Relaxed structures: Cmcm Hf3AlN(021) on Fm-3m NaBr(100)

4 cells of Hf3AlN(021) on 8 of NaBr(100), with [31-2] along [010]; the film is strained by +1.8% and −1.4% in the plane and +0.1% along its normal. The learned potential PET-MAD placed the film on the substrate, for up to three pairs of terminations. DFT then relaxed up to 6 Å on each side of the interface, with the rest of the substrate held and the rest of the film rigid, and the same atoms of each slab alone.

The interface (24 Al, 56 Br, 72 Hf, 24 N and 56 Na atoms), relaxed in r2SCAN+rVV10:
232
Lattice="-8.3299 8.3299 0 -4.165 -12.4949 0 0 0 48" pbc="T T F"
Br -6.246 -6.253 7.398
Br -10.411 -2.088 7.398
Br -6.246 -2.088 7.398
Br -2.081 -2.088 7.398
Br -10.411 2.077 7.398
Br -6.246 2.077 7.398
Br -2.081 2.077 7.398
Br -6.246 6.242 7.398
Na -4.162 -8.333 7.528
Na -8.327 -4.168 7.528
Na -4.162 -4.168 7.528
Na -8.327 -0.003 7.528
Na -4.162 -0.003 7.528
Na -8.327 4.162 7.528
Na -4.162 4.162 7.528
Na -8.327 8.327 7.528
Na -6.239 -10.41 10.389
Br -4.165 -8.333 10.426
Na -10.404 -6.245 10.389
Na -6.239 -6.245 10.389
Br -8.33 -4.168 10.426
Br -4.165 -4.168 10.426
Na -10.404 -2.08 10.389
Na -6.239 -2.08 10.389
Na -2.074 -2.08 10.389
Br -8.33 -0.003 10.426
Br -4.165 -0.003 10.426
Br 0 -0.003 10.426
Na -10.404 2.085 10.389
Na -6.239 2.085 10.389
Br -8.33 4.162 10.426
Br -4.165 4.162 10.426
Na -4.165 -8.33 13.359
Br -6.247 -6.247 13.359
Br -2.083 -6.247 13.359
Na -8.33 -4.165 13.359
Na -4.165 -4.165 13.359
Br -10.412 -2.082 13.359
Br -6.247 -2.083 13.359
Br -2.083 -2.082 13.359
Na -8.33 0 13.359
Na -4.165 0 13.359
Na 0 0 13.359
Br -6.247 2.082 13.359
Br -2.082 2.082 13.359
Na -8.33 4.165 13.359
Na -4.165 4.165 13.359
Br -6.247 6.247 13.359
Br -4.165 -8.33 16.304
Na -6.247 -6.247 16.304
Na -2.083 -6.247 16.304
Br -8.33 -4.165 16.304
Br -4.165 -4.165 16.304
Na -10.412 -2.082 16.304
Na -6.247 -2.083 16.304
Na -2.083 -2.082 16.304
Br -8.33 0 16.304
Br -4.165 0 16.304
Br 0 0 16.304
Na -6.247 2.082 16.304
Na -2.083 2.083 16.304
Br -8.33 4.165 16.304
Br -4.165 4.165 16.304
Na -6.247 6.247 16.304
Na -4.165 -8.33 19.249
Br -6.247 -6.247 19.249
Br -2.083 -6.247 19.249
Na -8.33 -4.165 19.249
Na -4.165 -4.165 19.249
Br -10.412 -2.082 19.249
Br -6.247 -2.083 19.249
Br -2.083 -2.082 19.249
Na -8.33 0 19.249
Na -4.165 0 19.249
Na 0 0 19.249
Br -6.247 2.082 19.249
Br -2.083 2.083 19.249
Na -8.33 4.165 19.249
Na -4.165 4.165 19.249
Br -6.247 6.247 19.249
Na -6.354 -6.121 22.131
Br -4.142 -4.16 22.105
Na -6.229 -2.054 22.067
Na -10.454 -1.998 22.087
Na -2.064 -2.037 22.134
Na -2.153 2.148 22.148
Na -10.466 -6.148 22.217
Br -8.46 -4.049 22.17
Br -8.36 0.044 22.204
Br -4.141 0.08 22.226
Na -10.382 2.149 22.17
Na -6.218 2.082 22.188
Br -8.248 4.172 22.206
Br -4.218 -12.317 22.344
Br -4.216 -8.3 22.293
Br -4.202 4.191 22.343
Br -6.314 -2.018 24.783
Br -6.44 -5.864 24.918
Br -2.025 -2.181 24.925
Na -4.149 -4.056 25.046
Br -10.238 2.116 25.034
Na -4.329 -7.622 25.124
Br -10.615 -5.991 25.102
Na -8.095 0.105 25.186
Na -8.265 4.212 25.329
Na -8.46 -7.797 25.404
Na -8.433 -3.779 25.576
Na -0.313 -0.017 25.594
Br -6.001 2.105 25.767
Na -4.203 -0.568 25.878
Br -6.244 -9.744 26.058
Br -10.91 -1.289 26.369
N -0.45 -1.067 27.745
N -9.732 -4.253 27.772
N -6.711 -3.302 27.823
N -3.665 -2.161 27.79
Hf -6.858 6.701 28.212
Hf -1.72 -2.619 28.255
Hf -4.542 -9.264 28.431
Hf -9.636 0.175 28.436
Hf -6.586 1.212 28.383
Hf -3.475 2.217 28.434
Hf -7.897 -4.803 28.504
Hf -4.822 -3.712 28.454
Al -8.701 -7.563 28.626
Al -5.502 -6.524 28.607
Al -2.394 -5.424 28.589
Al -7.681 3.943 28.607
Hf -7.264 -1.702 28.957
Hf -10.371 -2.818 29.073
Hf -4.166 -0.68 29.087
Hf -1.007 0.308 29.117
N -11.128 -0.751 29.742
N -5.957 -10.109 29.805
N -8.023 0.321 29.819
N -4.922 1.376 29.816
Hf -6.687 -8.125 30.606
Hf -3.549 -7.103 30.59
Hf -8.755 2.293 30.625
Hf -5.663 3.325 30.624
Al -11.505 -4.481 30.992
Al -8.376 -3.418 31.004
Al -5.307 -2.388 31.003
Al -2.161 -1.359 30.993
Hf -4.234 -10.034 31.244
Hf -9.156 -6.133 31.19
Hf -6.014 -5.123 31.19
Hf -2.914 -4.064 31.176
Hf -6.324 0.368 31.246
Hf -8.127 5.321 31.171
Hf -9.44 -0.671 31.253
Hf -3.196 1.418 31.258
N -7.23 -6.64 32.213
N -4.09 -5.608 32.206
N -9.311 3.782 32.203
N -6.196 4.82 32.204
Hf -8.414 -8.187 33.236
Hf -5.29 -7.146 33.236
Hf -2.167 -6.104 33.236
Hf -10.242 -3.196 33.169
Hf -7.119 -2.155 33.169
Hf -3.995 -1.114 33.169
Hf -0.871 -0.073 33.169
Hf -7.373 3.267 33.236
Al -6.056 -9.847 33.432
Al -11.262 -0.476 33.432
Al -8.138 0.565 33.432
Al -5.014 1.607 33.432
Hf -7.783 -5.123 33.811
Hf -4.659 -4.082 33.811
Hf -1.536 -3.041 33.811
Hf -6.742 6.33 33.811
N -11.649 -4.168 34.594
N -8.525 -3.127 34.594
N -5.401 -2.085 34.594
N -2.278 -1.044 34.594
Hf -4.059 -10.501 35.376
Hf -9.265 -1.13 35.376
Hf -6.142 -0.089 35.376
Hf -3.018 0.952 35.376
Al -8.908 -6.82 35.754
Al -5.785 -5.779 35.754
Al -2.661 -4.738 35.754
Al -7.867 4.633 35.754
Hf -6.547 -8.48 35.953
Hf -3.423 -7.439 35.953
Hf -9.927 -4.114 36.007
Hf -6.803 -3.073 36.007
Hf -3.679 -2.032 36.007
Hf -0.556 -0.991 36.007
Hf -8.63 1.932 35.953
Hf -5.506 2.973 35.953
N -4.613 -8.988 36.97
N -9.819 0.383 36.97
N -6.696 1.424 36.97
N -3.572 2.465 36.97
Hf -7.632 -5.533 37.922
Hf -4.508 -4.492 37.922
Hf -1.385 -3.451 37.922
Hf -6.591 5.921 37.922
Hf -5.8 -10.522 38.067
Al -11.776 -3.837 38.135
Al -8.653 -2.796 38.135
Al -5.529 -1.754 38.135
Hf -11.006 -1.151 38.067
Al -2.405 -0.713 38.135
Hf -7.882 -0.11 38.067
Hf -4.759 0.932 38.067
Hf -5.173 -7.458 38.538
Hf -10.379 1.913 38.538
Hf -7.256 2.954 38.538
Hf -4.132 3.995 38.538
N -9.035 -6.537 39.328
N -5.911 -5.495 39.328
N -2.788 -4.454 39.328
N -7.994 4.917 39.328
Hf -9.778 -4.516 40.093
Hf -6.654 -3.474 40.093
Hf -3.531 -2.433 40.093
Hf -8.737 6.938 40.093
Hf -3.948 -10.844 40.64
Al -6.309 -9.104 40.632
Al -3.185 -8.062 40.632
Hf -9.154 -1.473 40.64
Hf -6.031 -0.432 40.64
Hf -2.907 0.609 40.64
Al -8.391 1.309 40.632
Al -5.267 2.35 40.632
Hf -7.353 -6.382 40.743
Hf -4.229 -5.341 40.743
Hf -9.435 4.03 40.743
Hf -6.311 5.071 40.743

The strained slab of Cmcm Hf3AlN(021) alone (24 Al, 72 Hf and 24 N atoms), relaxed in r2SCAN+rVV10:
120
Lattice="-8.3299 8.3299 0 -4.165 -12.4949 0 0 0 26.88" pbc="T T F"
N -9.865 -4.148 6.98
N -6.739 -3.106 6.981
N -3.617 -2.066 6.98
N -0.492 -1.024 6.98
Hf -7.974 -4.618 7.527
Hf -4.849 -3.58 7.528
Hf -1.726 -2.536 7.527
Hf -6.932 6.833 7.528
Hf -4.553 -9.062 7.669
Hf -9.758 0.309 7.669
Hf -6.635 1.35 7.669
Hf -3.51 2.392 7.669
Al -8.714 -7.424 7.78
Al -5.602 -6.386 7.779
Al -2.467 -5.342 7.779
Al -7.683 4.026 7.779
Hf -10.449 -2.618 8.159
Hf -7.324 -1.577 8.159
Hf -4.201 -0.536 8.159
Hf -1.077 0.505 8.159
N -5.988 -9.957 9.035
N -11.195 -0.584 9.034
N -8.071 0.456 9.035
N -4.947 1.498 9.034
Hf -6.729 -7.989 9.837
Hf -3.606 -6.946 9.834
Hf -8.812 2.423 9.837
Hf -5.689 3.466 9.834
Al -11.571 -4.316 10.152
Al -8.448 -3.274 10.152
Al -5.324 -2.233 10.152
Al -2.201 -1.192 10.152
Hf -9.201 -6.004 10.363
Hf -6.077 -4.963 10.363
Hf -2.954 -3.922 10.363
Hf -8.16 5.449 10.363
Hf -4.274 -9.919 10.453
Hf -9.481 -0.548 10.452
Hf -6.357 0.494 10.453
Hf -3.233 1.535 10.453
N -7.277 -6.487 11.404
N -4.153 -5.446 11.403
N -9.359 3.925 11.404
N -6.235 4.966 11.403
Hf -8.457 -8.053 12.431
Hf -5.333 -7.012 12.431
Hf -2.209 -5.971 12.431
Hf -10.285 -3.063 12.364
Hf -7.161 -2.022 12.364
Hf -4.037 -0.98 12.364
Hf -0.913 0.061 12.364
Hf -7.415 3.4 12.431
Al -6.098 -9.713 12.627
Al -2.974 -8.672 12.627
Al -8.181 0.699 12.627
Al -5.057 1.74 12.627
Hf -7.825 -4.99 13.006
Hf -4.702 -3.949 13.006
Hf -1.578 -2.908 13.006
Hf -6.784 6.463 13.006
N -11.691 -4.035 13.789
N -8.567 -2.993 13.789
N -5.444 -1.952 13.789
N -2.32 -0.911 13.789
Hf -4.101 -10.368 14.571
Hf -9.308 -0.997 14.571
Hf -6.184 0.045 14.571
Hf -3.06 1.086 14.571
Al -8.951 -6.687 14.949
Al -5.827 -5.646 14.949
Al -2.703 -4.604 14.949
Al -7.91 4.767 14.949
Hf -6.59 -8.347 15.148
Hf -3.466 -7.306 15.148
Hf -8.672 2.065 15.148
Hf -5.548 3.107 15.148
Hf -9.969 -3.981 15.202
Hf -6.846 -2.94 15.202
Hf -3.722 -1.899 15.202
Hf -0.598 -0.857 15.202
N -4.655 -8.855 16.165
N -9.862 0.516 16.165
N -6.738 1.558 16.165
N -3.614 2.599 16.165
Hf -7.675 -5.4 17.117
Hf -4.551 -4.358 17.117
Hf -1.427 -3.317 17.117
Hf -6.633 6.054 17.117
Hf -5.842 -10.389 17.262
Al -11.819 -3.704 17.33
Al -8.695 -2.662 17.33
Al -5.571 -1.621 17.33
Hf -11.048 -1.018 17.262
Al -2.448 -0.58 17.33
Hf -7.925 0.024 17.262
Hf -4.801 1.065 17.262
Hf -5.215 -7.325 17.733
Hf -10.422 2.046 17.733
Hf -7.298 3.088 17.733
Hf -4.174 4.129 17.733
N -9.077 -6.403 18.523
N -5.954 -5.362 18.523
N -2.83 -4.321 18.523
N -8.036 5.051 18.523
Hf -9.82 -4.382 19.288
Hf -6.697 -3.341 19.288
Hf -3.573 -2.3 19.288
Hf -0.449 -1.258 19.288
Hf -3.99 -10.711 19.835
Al -6.351 -8.97 19.827
Al -3.227 -7.929 19.827
Hf -9.197 -1.34 19.835
Hf -6.073 -0.298 19.835
Hf -2.949 0.743 19.835
Al -8.433 1.442 19.827
Al -5.31 2.483 19.827
Hf -7.395 -6.249 19.938
Hf -4.271 -5.208 19.938
Hf -9.477 4.163 19.938
Hf -6.354 5.205 19.938

The interface (24 Al, 56 Br, 72 Hf, 24 N and 56 Na atoms), relaxed in r2SCAN+rVV10:
232
Lattice="-8.3299 8.3299 0 -4.165 -12.4949 0 0 0 48" pbc="T T F"
Br -6.246 -6.253 7.084
Br -10.411 -2.088 7.084
Br -6.246 -2.088 7.084
Br -2.081 -2.088 7.084
Br -10.411 2.077 7.084
Br -6.246 2.077 7.084
Br -2.081 2.077 7.084
Br -6.246 6.242 7.084
Na -4.162 -8.333 7.213
Na -8.327 -4.168 7.213
Na -4.162 -4.168 7.213
Na -8.327 -0.003 7.213
Na -4.162 -0.003 7.213
Na -8.327 4.162 7.213
Na -4.162 4.162 7.213
Na -8.327 8.327 7.213
Na -6.239 -10.41 10.075
Br -4.165 -8.333 10.112
Na -10.404 -6.245 10.075
Na -6.239 -6.245 10.075
Br -8.33 -4.168 10.112
Br -4.165 -4.168 10.112
Na -10.404 -2.08 10.075
Na -6.239 -2.08 10.075
Na -2.074 -2.08 10.075
Br -8.33 -0.003 10.112
Br -4.165 -0.003 10.112
Br 0 -0.003 10.112
Na -10.404 2.085 10.075
Na -6.239 2.085 10.075
Br -8.33 4.162 10.112
Br -4.165 4.162 10.112
Na -4.165 -8.33 13.045
Br -6.247 -6.247 13.045
Br -2.083 -6.247 13.045
Na -8.33 -4.165 13.045
Na -4.165 -4.165 13.045
Br -10.412 -2.082 13.045
Br -6.247 -2.083 13.045
Br -2.083 -2.082 13.045
Na -8.33 0 13.045
Na -4.165 0 13.045
Na 0 0 13.045
Br -6.247 2.082 13.045
Br -2.082 2.082 13.045
Na -8.33 4.165 13.045
Na -4.165 4.165 13.045
Br -6.247 6.247 13.045
Br -4.165 -8.33 15.99
Na -6.247 -6.247 15.99
Na -2.083 -6.247 15.99
Br -8.33 -4.165 15.99
Br -4.165 -4.165 15.99
Na -10.412 -2.082 15.99
Na -6.247 -2.083 15.99
Na -2.083 -2.082 15.99
Br -8.33 0 15.99
Br -4.165 0 15.99
Br 0 0 15.99
Na -6.247 2.082 15.99
Na -2.083 2.083 15.99
Br -8.33 4.165 15.99
Br -4.165 4.165 15.99
Na -6.247 6.247 15.99
Na -4.165 -8.33 18.935
Br -6.247 -6.247 18.935
Br -2.083 -6.247 18.935
Na -8.33 -4.165 18.935
Na -4.165 -4.165 18.935
Br -10.412 -2.082 18.935
Br -6.247 -2.083 18.935
Br -2.083 -2.082 18.935
Na -8.33 0 18.935
Na -4.165 0 18.935
Na 0 0 18.935
Br -6.247 2.082 18.935
Br -2.083 2.083 18.935
Na -8.33 4.165 18.935
Na -4.165 4.165 18.935
Br -6.247 6.247 18.935
Na -10.449 -6.207 21.769
Na -6.238 -6.236 21.802
Na -6.248 -2.116 21.828
Na -2.113 -2.065 21.787
Na -2.112 2.043 21.793
Br -8.344 4.194 21.849
Br -4.184 -12.388 21.89
Br -8.267 -8.357 21.934
Br -8.29 -4.217 21.878
Br -4.171 -4.233 21.948
Br -8.37 -0.02 21.889
Br -4.239 0.083 21.889
Na -10.384 2.102 21.871
Na -6.337 2.107 21.858
Br -4.212 -8.358 22.027
Na -10.35 -2.142 21.958
Br -10.394 -6.112 24.522
Br -2.143 -1.818 24.526
Br -6.351 -2.22 24.644
Br -10.269 2.082 24.807
Br -6.497 2.157 24.829
Na -4.629 4.186 24.758
Na -3.8 -8.443 24.871
Na -4.494 -0.173 24.875
Na -8.32 -0.114 24.941
Na -8.413 4.523 24.996
Na -8.273 8.254 25.025
Br -10.325 -2.206 25.085
Na -8.281 -4.282 25.161
Na -3.935 -3.934 25.232
Br -6.434 -7.018 25.899
Br -2.674 1.764 26.041
Hf -10 1.803 27.669
Hf -6.67 2.758 27.676
Hf -7.812 -8.753 27.895
Hf -4.536 -7.589 27.936
Al -6.251 -2.876 28.029
Al -3.156 -1.856 28.042
Al -9.461 -4.018 28.132
Al -8.377 7.489 28.091
Hf -10.587 -1.197 28.182
Hf -6.059 5.748 28.235
Hf -5.28 -10.518 28.4
Hf -7.106 -5.568 28.368
Hf -4.439 0.876 28.422
Hf -9.165 4.786 28.384
Hf -3.954 -4.522 28.48
Hf -7.442 -0.08 28.453
N -8.308 -7.139 29.326
N -7.247 4.266 29.322
N -5.213 -6.062 29.387
N -2.027 -5.074 29.372
Hf -11.347 -3.612 30.248
Hf -8.194 -2.62 30.226
Hf -5.086 -1.548 30.228
Hf -1.962 -0.531 30.23
Hf -6.385 -7.631 30.42
Hf -8.452 2.742 30.385
Hf -5.359 3.828 30.413
Al -3.985 -9.246 30.481
Hf -3.246 -6.56 30.455
Al -9.312 0.054 30.479
Al -3.018 2.168 30.476
Al -6.128 1.143 30.564
Hf -8.89 -5.593 30.891
Hf -7.823 5.865 30.898
Hf -5.754 -4.555 30.962
Hf -2.598 -3.505 30.956
N -9.618 -3.58 31.69
N -6.496 -2.546 31.686
N -3.375 -1.504 31.687
N -0.251 -0.46 31.682
Hf -5.171 -10.936 32.443
Hf -10.375 -1.593 32.49
Hf -7.268 -0.545 32.463
Hf -4.117 0.5 32.472
Al -6.913 -6.23 32.884
Al -3.762 -5.182 32.903
Al -8.957 4.188 32.875
Al -5.855 5.232 32.876
Hf -7.658 -8.931 33.06
Hf -4.535 -7.89 33.06
Hf -11.039 -4.552 33.125
Hf -7.916 -3.511 33.125
Hf -4.792 -2.469 33.125
Hf -1.668 -1.428 33.125
Hf -9.741 1.481 33.06
Hf -6.617 2.523 33.06
N -5.72 -9.444 34.086
N -10.926 -0.072 34.086
N -7.802 0.969 34.086
N -4.679 2.01 34.086
Hf -8.73 -6.007 35.047
Hf -5.606 -4.966 35.047
Hf -2.483 -3.925 35.047
Hf -7.689 5.446 35.047
Hf -3.778 -9.956 35.113
Hf -8.985 -0.585 35.113
Hf -5.861 0.456 35.113
Hf -2.737 1.497 35.113
Al -9.75 -3.287 35.309
Al -6.626 -2.245 35.309
Al -3.502 -1.204 35.309
Al -0.379 -0.163 35.309
Hf -6.271 -7.934 35.688
Hf -3.147 -6.893 35.688
Hf -8.353 2.478 35.688
Hf -5.23 3.519 35.688
N -7.017 -5.959 36.48
N -3.893 -4.918 36.48
N -9.099 4.453 36.48
N -5.976 5.495 36.48
Hf -10.879 -5.004 37.226
Hf -7.755 -3.963 37.226
Hf -4.631 -2.922 37.226
Hf -1.507 -1.88 37.226
Al -4.257 -8.58 37.658
Al -9.464 0.791 37.658
Al -6.34 1.833 37.658
Al -3.216 2.874 37.658
Hf -5.035 -11.299 37.818
Hf -10.241 -1.928 37.818
Hf -7.118 -0.887 37.818
Hf -3.994 0.155 37.818
Hf -8.445 -6.907 37.908
Hf -5.321 -5.865 37.908
Hf -2.197 -4.824 37.908
Hf -7.404 4.547 37.908
N -11.419 -3.526 38.781
N -8.296 -2.485 38.781
N -5.172 -1.443 38.781
N -2.048 -0.402 38.781
Hf -9.499 -4.011 39.831
Hf -6.375 -2.969 39.831
Hf -3.251 -1.928 39.831
Hf -8.457 7.443 39.831
Hf -6.024 -8.403 40.013
Hf -2.9 -7.362 40.013
Hf -8.106 2.009 40.013
Hf -4.982 3.05 40.013
Al -7.176 -5.68 40.178
Al -4.052 -4.639 40.178
Al -9.258 4.732 40.178
Al -6.135 5.773 40.178
Hf -3.594 -10.4 40.452
Hf -8.801 -1.029 40.452
Hf -5.677 0.012 40.452
Hf -2.553 1.053 40.452
N -4.232 -8.557 40.964
N -9.438 0.814 40.964
N -6.314 1.856 40.964
N -3.19 2.897 40.964

The strained slab of Cmcm Hf3AlN(021) alone (24 Al, 72 Hf and 24 N atoms), relaxed in r2SCAN+rVV10:
120
Lattice="-8.3299 8.3299 0 -4.165 -12.4949 0 0 0 26.88" pbc="T T F"
Hf -7.781 -8.677 6.859
Hf -4.657 -7.636 6.859
Hf -9.863 1.735 6.859
Hf -6.74 2.776 6.859
Al -9.413 -3.981 7.083
Al -6.289 -2.94 7.083
Al -3.166 -1.899 7.083
Al -8.372 7.472 7.083
Hf -5.378 -10.548 7.414
Hf -7.082 -5.648 7.379
Hf -3.958 -4.606 7.379
Hf -10.584 -1.176 7.415
Hf -7.46 -0.135 7.415
Hf -4.337 0.906 7.415
Hf -9.164 4.765 7.379
Hf -6.04 5.806 7.379
N -8.301 -7.165 8.397
N -5.177 -6.123 8.397
N -2.053 -5.082 8.397
N -7.259 4.289 8.397
Hf -11.34 -3.652 9.263
Hf -8.216 -2.61 9.263
Hf -5.093 -1.569 9.263
Hf -1.969 -0.528 9.263
Al -4.056 -9.284 9.541
Hf -6.389 -7.64 9.467
Hf -3.265 -6.599 9.467
Al -9.262 0.087 9.541
Al -6.138 1.128 9.541
Al -3.015 2.169 9.541
Hf -8.471 2.772 9.467
Hf -5.348 3.813 9.467
Hf -8.873 -5.602 9.954
Hf -5.749 -4.561 9.954
Hf -2.625 -3.52 9.954
Hf -7.832 5.851 9.954
N -9.626 -3.598 10.714
N -6.502 -2.556 10.714
N -3.378 -1.515 10.714
N -0.255 -0.474 10.714
Hf -5.176 -10.964 11.503
Hf -10.383 -1.593 11.503
Hf -7.259 -0.552 11.503
Hf -4.135 0.49 11.503
Al -6.898 -6.231 11.92
Al -3.775 -5.19 11.92
Al -8.981 4.181 11.92
Al -5.857 5.222 11.92
Hf -7.663 -8.94 12.097
Hf -4.539 -7.899 12.097
Hf -9.746 1.473 12.097
Hf -6.622 2.514 12.097
Hf -11.044 -4.561 12.162
Hf -7.921 -3.519 12.162
Hf -4.797 -2.478 12.162
Hf -1.673 -1.437 12.162
N -5.725 -9.452 13.123
N -10.931 -0.081 13.123
N -7.807 0.96 13.123
N -4.684 2.001 13.123
Hf -8.735 -6.016 14.084
Hf -5.611 -4.975 14.084
Hf -2.488 -3.933 14.084
Hf -7.694 5.438 14.084
Hf -3.783 -9.965 14.15
Hf -8.989 -0.594 14.15
Hf -5.866 0.447 14.15
Hf -2.742 1.488 14.15
Al -9.755 -3.295 14.346
Al -6.631 -2.254 14.346
Al -3.507 -1.213 14.346
Al -0.384 -0.172 14.346
Hf -6.276 -7.943 14.725
Hf -3.152 -6.902 14.725
Hf -8.358 2.469 14.725
Hf -5.234 3.51 14.725
N -7.022 -5.968 15.517
N -3.898 -4.927 15.517
N -9.104 4.445 15.517
N -5.98 5.486 15.517
Hf -10.883 -5.013 16.263
Hf -7.76 -3.972 16.263
Hf -4.636 -2.93 16.263
Hf -1.512 -1.889 16.263
Al -4.262 -8.589 16.695
Al -9.469 0.782 16.695
Al -6.345 1.824 16.695
Al -3.221 2.865 16.695
Hf -5.04 -11.308 16.855
Hf -8.45 -6.916 16.945
Hf -5.326 -5.874 16.945
Hf -2.202 -4.833 16.945
Hf -10.246 -1.937 16.855
Hf -7.123 -0.896 16.855
Hf -3.999 0.146 16.855
Hf -7.408 4.538 16.945
N -11.424 -3.535 17.818
N -8.3 -2.494 17.818
N -5.177 -1.452 17.818
N -2.053 -0.411 17.818
Hf -9.504 -4.019 18.868
Hf -6.38 -2.978 18.868
Hf -3.256 -1.937 18.868
Hf -8.462 7.434 18.868
Hf -6.029 -8.412 19.05
Hf -2.905 -7.371 19.05
Hf -8.111 2 19.05
Hf -4.987 3.041 19.05
Al -7.181 -5.689 19.215
Al -4.057 -4.648 19.215
Al -9.263 4.723 19.215
Al -6.139 5.764 19.215
Hf -3.599 -10.409 19.489
Hf -8.806 -1.038 19.489
Hf -5.682 0.003 19.489
Hf -2.558 1.044 19.489
N -4.237 -8.566 20.001
N -9.443 0.806 20.001
N -6.319 1.847 20.001
N -3.195 2.888 20.001
